Relaxed structures from a DFT study of Al on Cu's site paired with one Cu vacancy in Cu2Al3 (P-3m1)

They can include metastable forms and reference structures, such as a clean host or a free molecule. Learned potentials proposed many of the starting structures, and made any amorphous part.

A periodic cell (Al82Cu52), relaxed in r2SCAN:
134
Lattice="6.1526 -10.6565 0 -6.1526 -10.6565 0 0 0 -14.975" pbc="T T T"
Al 0.052 -14.184 -14.967
Al -1.998 -10.661 -14.968
Al 2.084 -10.678 -14.97
Al -2.025 -3.533 -14.972
Cu 0.041 -16.564 -14.196
Cu -2.013 -13.027 -14.16
Cu -4.06 -9.479 -14.207
Cu 0.045 -9.47 -14.17
Cu 4.132 -9.473 -14.194
Cu -2.001 -5.912 -14.192
Cu 2.093 -5.917 -14.176
Cu 0.047 -2.376 -14.184
Cu 2.094 -13.026 -14.107
Al 0.037 -18.943 -13.257
Al -2.009 -15.396 -13.213
Al 2.101 -15.389 -13.212
Al -4.064 -11.842 -13.224
Al 0.044 -11.841 -13.214
Al 4.146 -11.846 -13.225
Al -2.011 -8.283 -13.237
Al 2.095 -8.283 -13.22
Al 0.044 -4.735 -13.203
Al 0.056 -16.6 -11.74
Al -2.017 -13.029 -11.708
Al -4.083 -9.456 -11.745
Al 0.039 -9.459 -11.714
Al 4.167 -9.468 -11.737
Al -2.003 -5.922 -11.736
Al 2.093 -5.92 -11.72
Al 0.045 -2.367 -11.736
Al 2.106 -13.033 -11.602
Cu 0.051 -18.947 -10.791
Cu -1.997 -15.409 -10.767
Cu 2.118 -15.436 -10.767
Cu -4.084 -11.841 -10.787
Cu 4.193 -11.838 -10.768
Cu -2.022 -8.262 -10.802
Cu 2.102 -8.283 -10.777
Cu 0.027 -11.835 -10.742
Cu 0.03 -4.725 -10.741
Al 0.11 -14.22 -10.114
Al 2.131 -10.703 -10.15
Al -2.03 -10.636 -10.15
Al -1.996 -17.78 -9.987
Al -4.034 -14.198 -9.951
Al 4.073 -14.16 -9.976
Al -6.103 -10.656 -9.967
Al -4.055 -7.112 -9.951
Al 0.041 -7.121 -9.951
Cu 0.064 -16.598 -9.204
Cu -1.945 -13.049 -9.15
Cu -4.059 -9.478 -9.196
Cu 0.106 -9.493 -9.156
Cu 4.162 -9.508 -9.191
Cu -2.01 -5.88 -9.19
Cu 2.097 -5.917 -9.183
Cu 0.028 -2.382 -9.197
Al 0.039 -18.959 -8.236
Al -1.985 -15.458 -8.228
Al 2.128 -15.205 -8.226
Al 4.049 -11.963 -8.183
Al -4.069 -11.845 -8.236
Al -2.02 -8.274 -8.247
Al 2.181 -8.264 -8.232
Al 0.045 -4.726 -8.213
Al 0.188 -13.392 -7.65
Al -1.182 -11.114 -7.725
Al 1.516 -11.107 -7.657
Al 0.086 -16.598 -6.745
Al 4.169 -9.592 -6.731
Al -4.047 -9.487 -6.748
Al -2.047 -5.902 -6.731
Al 2.076 -5.927 -6.706
Al -0.029 -2.324 -6.723
Al -2.249 -13.202 -6.637
Cu 2.395 -13.096 -6.637
Al 0.074 -9.14 -6.649
Cu 0.057 -18.988 -5.783
Cu 0.005 -4.713 -5.764
Cu -2.015 -15.468 -5.738
Cu 2.078 -15.41 -5.725
Cu -4.137 -11.833 -5.734
Cu 2.161 -8.294 -5.729
Cu -2.045 -8.239 -5.746
Al 4.111 -14.071 -5.077
Al 2.069 -10.8 -5.056
Al -1.874 -10.731 -5.135
Al -1.98 -17.776 -4.972
Al 0.037 -14.054 -5.05
Al 6.066 -10.723 -5.032
Al -4.076 -7.099 -4.954
Al -4.083 -14.233 -4.906
Al 0.047 -7.066 -4.893
Cu -4.05 -9.522 -4.261
Cu 0.041 -16.509 -4.226
Cu -2.043 -13.023 -4.151
Cu 0.062 -9.457 -4.176
Cu 4.094 -9.483 -4.229
Cu -2.021 -5.871 -4.209
Cu 2.113 -5.926 -4.16
Cu 0.033 -2.38 -4.192
Cu 2.083 -13.052 -4.137
Al 0.036 -11.833 -3.357
Al 0.032 -18.947 -3.275
Al 4.122 -11.851 -3.347
Al -2.007 -15.383 -3.22
Al 2.096 -15.368 -3.218
Al -4.076 -11.85 -3.225
Al -2.01 -8.284 -3.247
Al 2.094 -8.285 -3.217
Al 0.028 -4.723 -3.22
Al 0.051 -16.572 -1.766
Al -4.059 -9.476 -1.785
Al 4.14 -9.489 -1.77
Al -2.018 -5.917 -1.752
Al -2.009 -13.009 -1.728
Al 2.085 -13.018 -1.723
Al 0.038 -9.477 -1.743
Al 2.089 -5.916 -1.731
Al 0.025 -2.358 -1.746
Cu 0.045 -18.947 -0.832
Cu -1.999 -15.392 -0.769
Cu 2.088 -15.404 -0.768
Cu -4.069 -11.829 -0.777
Cu 0.033 -11.832 -0.833
Cu 4.143 -11.832 -0.825
Cu -2.021 -8.287 -0.798
Cu 2.096 -8.295 -0.773
Cu 0.034 -4.733 -0.763
Al -2.004 -17.765 -0.014
Al -4.055 -14.204 -0.003
Al -6.124 -10.657 -0.006
Al -4.063 -7.107 0.001
Al 0.041 -7.111 -0.005
